Relaxed structures: R-3m PtCoO2(0001) on Fm-3m Pt(111)

1 cell of PtCoO2(0001) on 1 of Pt(111), with [11-20] along [10-1]; the film is strained by −1.2% and −1.2% in the plane and +0.6% along its normal. The learned potential PET-MAD placed the film on the substrate, for up to three pairs of terminations. DFT then relaxed up to 6 Å on each side of the interface, with the rest of the substrate held and the rest of the film rigid, and the same atoms of each slab alone.

The strained slab of R-3m PtCoO2(0001) alone (2 Co, 4 O and 2 Pt atoms), relaxed in r2SCAN+rVV10:
8
Lattice="2.7828 0 0 -1.3914 2.4099 0 0 0 23.04" pbc="T T F"
Pt 1.455 0.831 6.582
O 1.454 0.831 8.646
Co 0.062 0.028 9.622
O 0.062 1.634 10.61
Pt 0.065 1.639 12.616
O 0.069 1.643 14.583
Co 1.46 0.839 15.597
O 0.069 0.037 16.481
